Relaxed structures: Pbam PbZrO3(001) on I-4 Cu2ZnSnSe4(100)

1 cell of PbZrO3(001) on 1 of Cu2ZnSnSe4(100), with [100] along [010]; the film is strained by −3.4% and −4.0% in the plane and +3.2% along its normal. The learned potential PET-MAD placed the film on the substrate, for up to three pairs of terminations. DFT then relaxed up to 6 Å on each side of the interface, with the rest of the substrate held and the rest of the film rigid, and the same atoms of each slab alone.

The interface (16 Cu, 72 O, 24 Pb, 32 Se, 8 Sn, 8 Zn and 24 Zr atoms), relaxed in r2SCAN+rVV10:
184
Lattice="5.6784 0 0 0 11.3305 0 0 0 64" pbc="T T F"
Se 1.311 4.441 7.713
Se 4.395 1.289 7.791
Sn 0.035 2.936 9.177
Cu 2.566 5.009 9.504
Zn 3.072 0.709 9.562
Cu 0.001 8.505 10.413
Se 1.52 6.89 10.709
Se 4.139 10.083 10.754
Se 1.338 1.431 10.945
Se 4.228 4.235 10.914
Cu 2.819 2.809 12.247
Cu 5.63 11.252 12.248
Zn 5.675 5.664 12.254
Sn 2.82 8.485 12.289
Se 4.205 1.359 13.595
Se 1.518 4.307 13.64
Se 1.321 9.972 13.747
Se 4.312 7.024 13.791
Zn 2.839 0 15.113
Sn 0 2.833 15.113
Cu 2.839 5.665 15.113
Cu 0 8.498 15.113
Se 1.366 7.024 16.435
Se 4.357 9.972 16.479
Se 1.473 1.359 16.631
Se 4.161 4.307 16.586
Cu 0 0 17.952
Cu 2.839 2.833 17.952
Zn 0 5.665 17.952
Sn 2.839 8.498 17.952
Se 4.205 1.359 19.274
Se 1.518 4.307 19.319
Se 1.321 9.972 19.425
Se 4.312 7.024 19.47
Zn 2.839 0 20.791
Sn 0 2.833 20.791
Cu 2.839 5.665 20.791
Cu 0 8.498 20.791
Se 1.366 7.024 22.113
Se 4.357 9.972 22.158
Se 1.473 1.359 22.309
Se 4.161 4.307 22.264
Cu 0 0 23.631
Cu 2.839 2.833 23.631
Zn 0 5.665 23.631
Sn 2.839 8.498 23.631
Se 4.205 1.359 24.952
Se 1.518 4.307 24.997
Se 4.33 7.011 25.127
Se 1.339 10.034 25.102
Cu 0.039 8.497 26.412
Zn 2.835 0.076 26.527
Sn 0.001 2.843 26.473
Cu 2.998 5.509 26.459
Se 1.516 7.033 27.599
Se 4.293 9.916 27.725
Se 4.114 4.091 28.014
Se 1.537 1.576 28.165
Zn 5.427 5.943 28.679
Cu 0.346 11.038 28.76
Sn 2.844 8.48 29.331
Cu 1.631 2.798 30.159
Se 4.192 6.705 30.53
Se 1.174 9.837 30.551
O 1.434 3.588 31.805
O 4.128 9.414 32.273
O 4.204 0.955 32.574
Zr 5.569 2.357 32.784
O 4.303 3.959 32.776
Zr 2.612 5.097 32.822
Zr 2.773 10.786 32.822
O 1.005 6.395 32.933
Zr 5.445 8.051 32.876
O 1.402 0.964 33.029
O 1.316 9.318 33.314
O 3.855 6.658 33.377
Pb 2.632 2.199 34.803
O 0.094 2.607 34.797
O 2.325 4.683 34.779
Pb 5.409 5.208 34.761
Pb 2.671 7.986 34.896
O 5.137 8.375 34.923
O 3.077 10.682 34.852
Pb 5.59 10.764 34.873
O 1.593 1.182 36.679
O 1.109 6.48 36.658
O 3.956 6.602 36.732
O 4.451 0.62 36.855
Zr 5.506 2.297 36.962
O 4.001 3.632 36.999
Zr 2.617 5.13 36.973
Zr 5.479 7.967 36.998
O 1.153 9.529 36.973
Zr 2.702 10.852 36.991
O 1.207 3.722 37.452
O 4.055 9.392 37.453
O 5.544 1.943 39.089
Pb 2.46 2.348 39.085
Pb 5.636 5.095 39.089
O 2.544 5.506 39.09
O 5.39 7.604 39.089
Pb 2.795 8.018 39.091
Pb 5.298 10.764 39.088
O 2.712 11.168 39.089
O 1.212 3.717 40.728
O 4.057 9.395 40.729
O 4.051 3.727 41.049
O 1.222 9.373 41.041
Zr 5.466 2.3 41.192
Zr 2.627 5.146 41.193
Zr 5.467 7.963 41.193
Zr 2.627 10.81 41.194
O 4.283 0.707 41.485
O 1.443 1.071 41.485
O 0.963 6.362 41.483
O 3.803 6.747 41.481
Pb 2.5 2.294 43.315
O 0.071 2.66 43.317
O 2.347 4.786 43.317
Pb 5.591 5.152 43.315
Pb 2.751 7.959 43.315
O 5.186 8.324 43.316
O 2.91 10.449 43.315
Pb 5.342 10.817 43.313
O 4.291 0.699 45.148
O 1.452 1.079 45.155
O 0.962 6.362 45.154
O 3.804 6.746 45.151
Zr 5.466 2.3 45.435
Zr 2.627 5.146 45.437
Zr 5.466 7.964 45.438
Zr 2.628 10.809 45.437
O 4.044 3.721 45.593
O 1.218 9.378 45.586
O 1.207 3.722 45.905
O 4.055 9.392 45.906
O 5.544 1.943 47.542
Pb 2.46 2.348 47.538
Pb 5.636 5.095 47.542
O 2.544 5.506 47.542
O 5.39 7.604 47.542
Pb 2.795 8.018 47.544
Pb 5.298 10.764 47.541
O 2.712 11.168 47.542
O 1.212 3.717 49.181
O 4.057 9.395 49.182
O 4.051 3.727 49.502
O 1.222 9.373 49.494
Zr 5.466 2.3 49.645
Zr 2.627 5.146 49.646
Zr 5.467 7.963 49.646
Zr 2.627 10.81 49.648
O 4.283 0.707 49.938
O 1.443 1.071 49.938
O 0.963 6.362 49.936
O 3.803 6.747 49.934
O 0.076 2.772 51.735
O 2.914 10.336 51.733
Pb 2.508 2.302 51.752
O 2.379 4.905 51.828
Pb 5.562 5.186 51.776
Pb 2.722 7.926 51.775
O 5.219 8.203 51.827
Pb 5.351 10.816 51.751
O 1.224 0.795 53.265
O 4.065 0.979 53.261
Zr 5.489 2.283 53.812
O 0.779 6.145 53.822
O 3.62 6.963 53.823
Zr 2.651 10.827 53.809
Zr 2.681 5.085 53.931
Zr 5.521 8.026 53.929
O 4.409 4.011 54.09
O 1.574 9.096 54.084
O 1.606 3.333 54.359
O 4.449 9.777 54.36
O 2.788 0.204 55.784
O 5.631 1.575 55.786
O 2.434 5.595 55.948
O 5.276 7.516 55.946
Pb 0.087 5.337 55.973
Pb 2.929 7.775 55.968
Pb 2.044 2.233 56.324
Pb 4.884 10.878 56.324

The strained slab of Pbam PbZrO3(001) alone (72 O, 24 Pb and 24 Zr atoms), relaxed in r2SCAN+rVV10:
120
Lattice="5.6784 0 0 0 11.3305 0 0 0 38.4" pbc="T T F"
O 1.346 3.648 7.099
O 4.185 9.503 7.099
O 4.178 3.846 7.793
Zr 2.548 5.072 7.828
Zr 5.387 8.079 7.828
O 1.338 9.306 7.791
Zr 5.623 2.434 7.854
O 0.949 6.426 7.939
O 3.789 6.724 7.939
Zr 2.783 10.717 7.854
O 1.423 0.931 8.063
O 4.262 0.891 8.062
Pb 2.705 2.228 9.748
Pb 5.436 5.256 9.716
Pb 2.598 7.897 9.718
Pb 5.544 10.925 9.745
O 0.142 2.745 9.828
O 2.357 4.832 9.813
O 5.197 8.319 9.813
O 2.982 10.406 9.828
O 4.311 0.757 11.586
O 1.472 1.064 11.592
O 0.966 6.371 11.674
O 3.806 6.78 11.676
Zr 5.526 2.333 11.949
Zr 2.639 5.175 11.946
Zr 5.479 7.977 11.947
Zr 2.689 10.819 11.95
O 4.071 3.735 12.047
O 1.243 9.407 12.046
O 1.246 3.743 12.414
O 4.094 9.413 12.415
Pb 2.499 2.369 14.047
Pb 5.337 10.785 14.05
O 5.583 1.964 14.051
Pb 5.676 5.116 14.05
O 2.583 5.527 14.051
O 5.429 7.624 14.051
Pb 2.834 8.039 14.052
O 2.751 11.189 14.051
O 1.252 3.738 15.69
O 4.097 9.416 15.691
O 4.09 3.748 16.011
O 1.261 9.394 16.003
Zr 5.505 2.32 16.154
Zr 2.666 5.167 16.155
Zr 5.506 7.984 16.154
Zr 2.667 10.831 16.156
O 4.322 0.728 16.447
O 1.482 1.091 16.447
O 1.002 6.383 16.445
O 3.842 6.767 16.442
Pb 2.539 2.315 18.276
O 0.11 2.68 18.279
O 2.386 4.807 18.278
Pb 5.63 5.173 18.277
Pb 2.79 7.98 18.277
O 5.225 8.345 18.277
O 2.949 10.469 18.277
Pb 5.381 10.838 18.275
O 4.33 0.72 20.11
O 1.491 1.1 20.117
O 1.001 6.383 20.115
O 3.843 6.767 20.112
Zr 5.505 2.321 20.397
Zr 2.666 5.167 20.399
Zr 5.505 7.985 20.4
Zr 2.667 10.83 20.398
O 1.257 9.399 20.548
O 4.083 3.742 20.555
O 1.246 3.743 20.867
O 4.094 9.413 20.868
O 5.583 1.964 22.504
Pb 2.499 2.369 22.5
Pb 5.676 5.116 22.503
O 2.583 5.527 22.504
O 5.429 7.624 22.504
Pb 2.834 8.039 22.505
Pb 5.337 10.785 22.503
O 2.751 11.189 22.504
O 1.252 3.738 24.143
O 4.097 9.416 24.144
O 4.09 3.748 24.464
O 1.261 9.394 24.456
Zr 5.505 2.32 24.607
Zr 2.666 5.167 24.608
Zr 5.506 7.984 24.608
Zr 2.667 10.831 24.609
O 4.322 0.728 24.9
O 1.482 1.091 24.9
O 1.002 6.383 24.898
O 3.842 6.767 24.895
Pb 2.547 2.322 26.714
O 0.115 2.793 26.697
Pb 5.601 5.207 26.737
Pb 2.761 7.946 26.736
O 2.953 10.356 26.695
Pb 5.39 10.836 26.713
O 2.418 4.925 26.79
O 5.258 8.223 26.788
O 1.263 0.816 28.227
O 4.104 1 28.223
Zr 5.528 2.304 28.773
O 0.819 6.166 28.784
O 3.659 6.984 28.785
Zr 2.69 10.847 28.771
Zr 2.72 5.106 28.893
Zr 5.561 8.046 28.891
O 1.613 9.116 29.046
O 4.448 4.032 29.051
O 1.645 3.354 29.321
O 4.488 9.798 29.322
O 2.828 0.225 30.745
O 5.671 1.595 30.748
Pb 0.127 5.357 30.934
O 2.473 5.616 30.91
O 5.315 7.537 30.908
Pb 2.968 7.796 30.93
Pb 2.083 2.254 31.286
Pb 4.923 10.899 31.286

The interface (16 Cu, 72 O, 24 Pb, 32 Se, 8 Sn, 8 Zn and 24 Zr atoms), relaxed in r2SCAN+rVV10:
184
Lattice="5.6784 0 0 0 11.3305 0 0 0 64" pbc="T T F"
Se 0.955 10.595 7.753
Se 4.841 0.908 7.88
Sn 0.591 3.031 8.963
Zn 2.81 0.097 9.265
Cu 0.47 9.152 9.483
Cu 2.75 5.533 10.126
Se 1.232 7.155 10.548
Se 4.255 9.961 10.635
Se 4.369 4.069 10.659
Se 1.506 1.418 10.833
Cu 5.67 11.322 12.048
Cu 2.875 2.86 12.125
Zn 5.605 5.606 12.078
Sn 2.828 8.493 12.136
Se 4.205 1.359 13.427
Se 1.518 4.307 13.472
Se 4.312 7.024 13.623
Se 1.321 9.972 13.579
Zn 2.839 0 14.945
Sn 0 2.833 14.945
Cu 2.839 5.665 14.945
Cu 0 8.498 14.945
Se 1.366 7.024 16.266
Se 4.357 9.972 16.311
Se 4.161 4.307 16.418
Se 1.473 1.359 16.463
Cu 0 0 17.784
Cu 2.839 2.833 17.784
Zn 0 5.665 17.784
Sn 2.839 8.498 17.784
Se 4.205 1.359 19.106
Se 1.518 4.307 19.15
Se 4.312 7.024 19.302
Se 1.321 9.972 19.257
Zn 2.839 0 20.623
Sn 0 2.833 20.623
Cu 2.839 5.665 20.623
Cu 0 8.498 20.623
Se 1.366 7.024 21.945
Se 4.357 9.972 21.99
Se 1.473 1.359 22.141
Se 4.161 4.307 22.096
Cu 0 0 23.462
Cu 2.839 2.833 23.462
Zn 0 5.665 23.462
Sn 2.839 8.498 23.462
Se 4.205 1.359 24.784
Se 1.518 4.307 24.829
Se 1.345 9.998 24.938
Se 4.331 7.048 24.969
Cu 2.849 5.712 26.28
Cu 0.001 8.557 26.318
Zn 2.942 11.315 26.339
Sn 0.001 2.81 26.352
Se 1.382 7.079 27.532
Se 4.115 4.325 27.736
Se 4.281 9.882 27.724
Se 1.522 1.285 27.873
Cu 0.563 10.643 28.74
Cu 2.386 3.236 28.869
Zn 5.599 5.86 29.077
Sn 2.35 8.836 29.344
Se 4.095 7.234 30.349
Se 1.328 4.505 30.405
O 1.317 1.761 32.132
O 1.234 7.404 32.326
O 3.692 9.916 32.402
Zr 2.506 0.252 32.732
O 4.135 1.455 32.674
Zr 2.537 5.86 32.683
Zr 5.335 8.696 32.65
Zr 5.474 2.909 32.773
O 0.863 10.3 32.764
O 4.018 4.419 32.924
O 4.036 7.168 33.19
O 1.133 4.496 33.347
Pb 2.48 8.623 34.514
Pb 5.432 0.079 34.72
O 2.257 0.399 34.735
Pb 5.38 5.835 34.678
O 5.547 8.601 34.732
O 5.66 2.53 34.774
Pb 2.52 3.111 34.79
O 2.34 6.247 34.813
O 4.105 4.532 36.444
O 1.32 4.241 36.608
O 3.619 9.794 36.592
O 0.753 10.392 36.763
Zr 2.525 0.113 36.882
Zr 5.38 2.99 36.888
Zr 2.514 5.863 36.875
Zr 5.363 8.697 36.862
O 3.954 1.549 37.003
O 1.094 7.273 37.172
O 1.125 1.583 37.339
O 3.956 7.253 37.34
Pb 5.55 0.209 38.973
Pb 2.374 2.956 38.976
O 5.466 3.367 38.977
O 2.62 5.464 38.977
Pb 5.216 5.879 38.978
Pb 2.713 8.625 38.975
O 5.299 9.029 38.977
O 2.467 11.135 38.976
O 1.12 1.579 40.615
O 3.953 7.256 40.617
O 3.96 1.588 40.937
O 1.11 7.234 40.929
Zr 2.545 0.161 41.079
Zr 5.384 3.007 41.081
Zr 2.544 5.825 41.08
Zr 5.383 8.671 41.082
O 1.369 4.223 41.37
O 4.208 4.608 41.368
O 3.728 9.899 41.372
O 0.889 10.262 41.373
Pb 5.511 0.155 43.202
O 2.261 0.521 43.205
O 5.664 2.647 43.204
Pb 2.42 3.013 43.203
Pb 5.26 5.82 43.202
O 2.825 6.185 43.203
O 5.101 8.31 43.203
Pb 2.668 8.678 43.201
O 1.37 4.223 45.041
O 4.207 4.607 45.038
O 3.72 9.891 45.036
O 0.88 10.271 45.043
Zr 2.545 0.161 45.323
Zr 5.383 3.007 45.325
Zr 2.545 5.825 45.325
Zr 5.383 8.67 45.324
O 3.966 1.582 45.48
O 1.114 7.239 45.474
O 1.125 1.583 45.792
O 3.956 7.253 45.793
Pb 5.55 0.209 47.426
Pb 2.374 2.956 47.429
O 5.466 3.367 47.43
O 2.62 5.464 47.43
Pb 5.216 5.879 47.431
Pb 2.713 8.625 47.428
O 5.299 9.029 47.43
O 2.467 11.135 47.429
O 1.12 1.579 49.068
O 3.953 7.256 49.07
O 3.96 1.588 49.39
O 1.11 7.234 49.382
Zr 2.545 0.161 49.532
Zr 5.384 3.007 49.533
Zr 2.544 5.825 49.533
Zr 5.383 8.671 49.535
O 1.369 4.223 49.824
O 4.208 4.608 49.821
O 3.728 9.899 49.825
O 0.889 10.262 49.826
Pb 5.503 0.163 51.64
O 2.256 0.633 51.623
O 5.097 8.197 51.621
Pb 2.659 8.677 51.639
O 5.631 2.766 51.716
Pb 2.449 3.047 51.663
Pb 5.288 5.786 51.662
O 2.792 6.064 51.714
O 3.946 10.171 53.148
O 1.109 9.987 53.152
Zr 2.522 0.144 53.699
O 1.553 4.006 53.71
O 4.39 4.824 53.71
Zr 5.36 8.688 53.697
Zr 5.33 2.946 53.818
Zr 2.489 5.887 53.817
O 3.601 1.872 53.977
O 0.758 6.957 53.972
O 0.727 1.194 54.247
O 3.562 7.638 54.248
O 5.222 9.395 55.671
O 2.379 10.766 55.673
O 5.577 3.456 55.835
O 2.734 5.377 55.834
Pb 2.245 3.198 55.86
Pb 5.082 5.636 55.856
Pb 0.289 0.094 56.212
Pb 3.127 8.739 56.212

The interface (16 Cu, 72 O, 24 Pb, 32 Se, 8 Sn, 8 Zn and 24 Zr atoms), relaxed in r2SCAN+rVV10:
184
Lattice="5.6784 0 0 0 11.3305 0 0 0 64" pbc="T T F"
Se 0.955 10.595 7.574
Se 4.841 0.908 7.701
Sn 0.591 3.031 8.784
Zn 2.81 0.097 9.085
Cu 0.47 9.152 9.304
Cu 2.75 5.533 9.947
Se 1.232 7.155 10.369
Se 4.369 4.069 10.479
Se 4.255 9.961 10.456
Se 1.506 1.418 10.653
Cu 2.875 2.86 11.945
Zn 5.605 5.606 11.899
Cu 5.67 11.322 11.868
Sn 2.828 8.493 11.956
Se 4.205 1.359 13.248
Se 1.518 4.307 13.293
Se 4.312 7.024 13.444
Se 1.321 9.972 13.399
Zn 2.839 0 14.766
Sn 0 2.833 14.766
Cu 2.839 5.665 14.766
Cu 0 8.498 14.766
Se 1.366 7.024 16.087
Se 4.357 9.972 16.132
Se 4.161 4.307 16.238
Se 1.473 1.359 16.283
Cu 0 0 17.605
Cu 2.839 2.833 17.605
Zn 0 5.665 17.605
Sn 2.839 8.498 17.605
Se 4.205 1.359 18.926
Se 1.518 4.307 18.971
Se 4.312 7.024 19.122
Se 1.321 9.972 19.078
Zn 2.839 0 20.444
Sn 0 2.833 20.444
Cu 2.839 5.665 20.444
Cu 0 8.498 20.444
Se 1.366 7.024 21.766
Se 4.357 9.972 21.81
Se 4.161 4.307 21.917
Se 1.473 1.359 21.962
Cu 0 0 23.283
Cu 2.839 2.833 23.283
Zn 0 5.665 23.283
Sn 2.839 8.498 23.283
Se 4.205 1.359 24.605
Se 1.518 4.307 24.65
Se 4.314 7.033 24.79
Se 1.334 9.991 24.751
Cu 2.835 5.699 26.128
Cu 0.001 8.518 26.126
Zn 2.922 11.319 26.14
Sn 5.668 2.824 26.162
Se 1.366 7.067 27.384
Se 4.294 9.901 27.489
Se 4.134 4.343 27.582
Se 1.523 1.321 27.677
Cu 0.575 10.654 28.527
Cu 2.374 3.288 28.687
Zn 5.555 5.928 28.986
Sn 2.382 8.864 29.103
Se 1.231 4.426 30.226
Se 4.157 7.413 30.254
O 5.205 0.074 32.578
O 2.362 11.312 32.588
O 2.054 8.389 32.911
O 4.91 2.995 33.035
O 5.308 5.902 33.032
Zr 3.66 7.17 33.046
Zr 0.823 4.232 33.055
O 2.468 5.507 33.124
Zr 3.743 1.277 33.172
Zr 0.898 10.095 33.157
O 2.195 2.745 33.46
O 5.023 8.656 33.498
Pb 3.626 4.271 34.775
Pb 0.783 7.111 34.757
O 0.718 4.447 35.14
O 3.573 6.978 35.143
O 3.759 1.063 35.166
O 0.944 10.312 35.159
Pb 0.994 1.593 35.291
Pb 3.831 9.79 35.312
O 2.44 2.989 36.772
O 5.286 8.403 36.797
Zr 0.868 4.308 37.222
Zr 3.709 7.087 37.222
Zr 3.701 1.469 37.285
O 5.35 2.629 37.252
O 2.516 8.768 37.269
Zr 0.866 9.926 37.282
O 1.921 0.35 37.468
O 4.764 11.051 37.464
O 2.316 5.697 37.638
O 5.153 5.694 37.643
Pb 0.957 1.438 39.372
O 3.392 1.803 39.373
O 1.116 3.928 39.372
Pb 3.548 4.296 39.37
Pb 0.706 7.104 39.372
O 3.955 7.469 39.374
O 0.553 9.596 39.374
Pb 3.797 9.962 39.373
O 2.01 0.225 41.208
O 2.497 5.509 41.206
O 5.337 5.889 41.212
O 4.847 11.171 41.211
Zr 3.672 1.443 41.495
Zr 0.834 4.289 41.494
Zr 3.672 7.11 41.492
Zr 0.833 9.956 41.495
O 5.103 2.857 41.643
O 2.251 8.53 41.65
O 2.261 2.872 41.963
O 5.092 8.532 41.962
O 3.596 1.083 43.599
Pb 1.001 1.498 43.601
Pb 3.504 4.243 43.598
O 0.918 4.647 43.6
O 3.75 6.753 43.599
Pb 0.667 7.157 43.596
Pb 3.843 9.905 43.599
O 0.75 10.316 43.6
O 2.264 2.874 45.239
O 5.097 8.527 45.238
O 5.107 2.853 45.552
O 2.257 8.537 45.559
Zr 3.673 1.443 45.703
Zr 0.834 4.29 45.705
Zr 3.672 7.109 45.702
Zr 0.833 9.956 45.703
O 2.009 0.226 45.991
O 2.489 5.517 45.995
O 5.328 5.88 45.996
O 4.847 11.171 45.993
Pb 0.957 1.438 47.825
O 3.392 1.803 47.826
O 1.116 3.928 47.825
Pb 3.548 4.296 47.824
Pb 0.706 7.104 47.825
O 3.955 7.469 47.827
O 0.553 9.596 47.827
Pb 3.797 9.962 47.826
O 2.01 0.225 49.661
O 2.497 5.509 49.659
O 5.337 5.889 49.665
O 4.847 11.171 49.664
Zr 3.672 1.443 49.948
Zr 0.834 4.289 49.947
Zr 3.672 7.11 49.946
Zr 0.833 9.956 49.948
O 5.103 2.857 50.096
O 2.251 8.53 50.103
O 2.261 2.872 50.416
O 5.092 8.532 50.415
O 3.647 1.061 52.049
Pb 0.967 1.512 52.037
Pb 3.543 4.23 52.027
O 0.871 4.67 52.049
O 3.69 6.73 52.049
Pb 0.712 7.177 52.027
Pb 3.811 9.893 52.032
O 0.793 10.337 52.049
O 2.266 2.873 53.529
O 5.096 8.526 53.526
O 5.11 2.848 54.045
O 2.247 8.527 54.048
Zr 3.703 7.11 54.149
Zr 3.646 1.443 54.152
Zr 0.866 4.288 54.151
Zr 0.803 9.954 54.152
O 1.799 0.379 54.503
O 2.695 5.364 54.518
O 5.532 6.03 54.512
O 4.637 11.014 54.512
O 3.338 1.977 56.17
O 1.167 3.755 56.171
O 4.015 7.649 56.169
O 0.507 9.426 56.174
Pb 1.147 1.51 56.425
Pb 3.355 4.224 56.432
Pb 0.524 7.176 56.42
Pb 3.998 9.89 56.441

The strained slab of Pbam PbZrO3(001) alone (72 O, 24 Pb and 24 Zr atoms), relaxed in r2SCAN+rVV10:
120
Lattice="5.6784 0 0 0 11.3305 0 0 0 38.4" pbc="T T F"
O 2.181 0.139 7.192
O 5.218 5.81 7.252
O 2.393 8.535 7.734
O 4.918 2.908 7.824
O 2.399 5.517 7.844
Zr 3.621 1.328 7.906
Zr 0.708 4.346 7.915
Zr 3.749 7.045 7.886
Zr 0.99 10.036 7.895
O 5.012 11.22 7.857
O 5.268 8.476 8.194
O 2.101 2.792 8.26
Pb 3.51 4.203 9.666
Pb 0.82 7.236 9.752
O 3.46 1.044 9.906
Pb 0.933 1.54 9.941
O 0.576 4.622 9.898
O 3.853 6.808 9.889
Pb 3.857 9.888 9.853
O 1.156 10.223 9.89
O 2.289 2.931 11.489
O 5.359 8.351 11.551
O 5.18 2.735 11.924
Zr 3.641 1.448 12.025
Zr 0.812 4.3 12.015
Zr 3.723 7.114 11.997
O 2.525 8.752 11.954
Zr 0.876 9.933 12.036
O 4.776 11.072 12.099
O 2.343 5.671 12.241
O 1.917 0.315 12.31
O 5.166 5.727 12.479
Pb 0.939 1.457 14.115
O 3.374 1.822 14.115
O 1.098 3.947 14.115
Pb 3.531 4.315 14.113
Pb 0.688 7.123 14.114
O 3.938 7.488 14.117
O 0.535 9.615 14.116
Pb 3.78 9.981 14.115
O 2.479 5.528 15.948
O 1.992 0.244 15.95
O 5.319 5.908 15.955
O 4.829 11.19 15.953
Zr 3.655 1.462 16.238
Zr 0.817 4.308 16.236
Zr 3.654 7.129 16.235
Zr 0.816 9.975 16.237
O 5.085 2.876 16.386
O 2.233 8.549 16.393
O 2.243 2.89 16.706
O 5.074 8.55 16.705
O 3.579 1.102 18.342
Pb 0.984 1.516 18.343
Pb 3.486 4.262 18.341
O 0.9 4.666 18.342
O 3.732 6.772 18.342
Pb 0.649 7.176 18.338
Pb 3.825 9.924 18.341
O 0.733 10.335 18.342
O 2.246 2.893 19.982
O 5.079 8.546 19.981
O 5.089 2.872 20.294
O 2.239 8.556 20.302
Zr 3.656 1.462 20.446
Zr 0.816 4.308 20.447
Zr 3.655 7.128 20.445
Zr 0.815 9.975 20.446
O 1.991 0.245 20.733
O 2.472 5.536 20.738
O 5.31 5.899 20.738
O 4.83 11.19 20.736
Pb 0.939 1.457 22.568
O 3.374 1.822 22.568
O 1.098 3.947 22.568
Pb 3.531 4.315 22.566
Pb 0.688 7.123 22.567
O 3.938 7.488 22.57
O 0.535 9.615 22.569
Pb 3.78 9.981 22.568
O 1.992 0.244 24.403
O 2.479 5.528 24.401
O 5.319 5.908 24.408
O 4.829 11.19 24.407
Zr 3.655 1.462 24.691
Zr 0.817 4.308 24.689
Zr 3.654 7.129 24.688
Zr 0.816 9.975 24.69
O 5.085 2.876 24.839
O 2.233 8.549 24.846
O 2.243 2.89 25.159
O 5.074 8.55 25.158
O 3.629 1.08 26.792
Pb 0.949 1.53 26.78
Pb 3.526 4.249 26.77
O 0.853 4.689 26.792
O 3.673 6.749 26.791
Pb 0.695 7.196 26.77
Pb 3.793 9.912 26.774
O 0.775 10.356 26.792
O 2.249 2.892 28.272
O 5.078 8.545 28.269
O 5.093 2.867 28.787
O 2.23 8.546 28.791
Zr 3.628 1.462 28.894
Zr 0.849 4.307 28.893
Zr 3.685 7.129 28.892
Zr 0.785 9.973 28.895
O 1.782 0.398 29.245
O 2.678 5.383 29.261
O 5.515 6.049 29.255
O 4.619 11.033 29.254
O 3.32 1.996 30.912
O 1.15 3.773 30.914
O 3.997 7.668 30.912
O 0.489 9.445 30.916
Pb 1.129 1.529 31.168
Pb 3.337 4.243 31.174
Pb 0.507 7.195 31.162
Pb 3.98 9.909 31.183
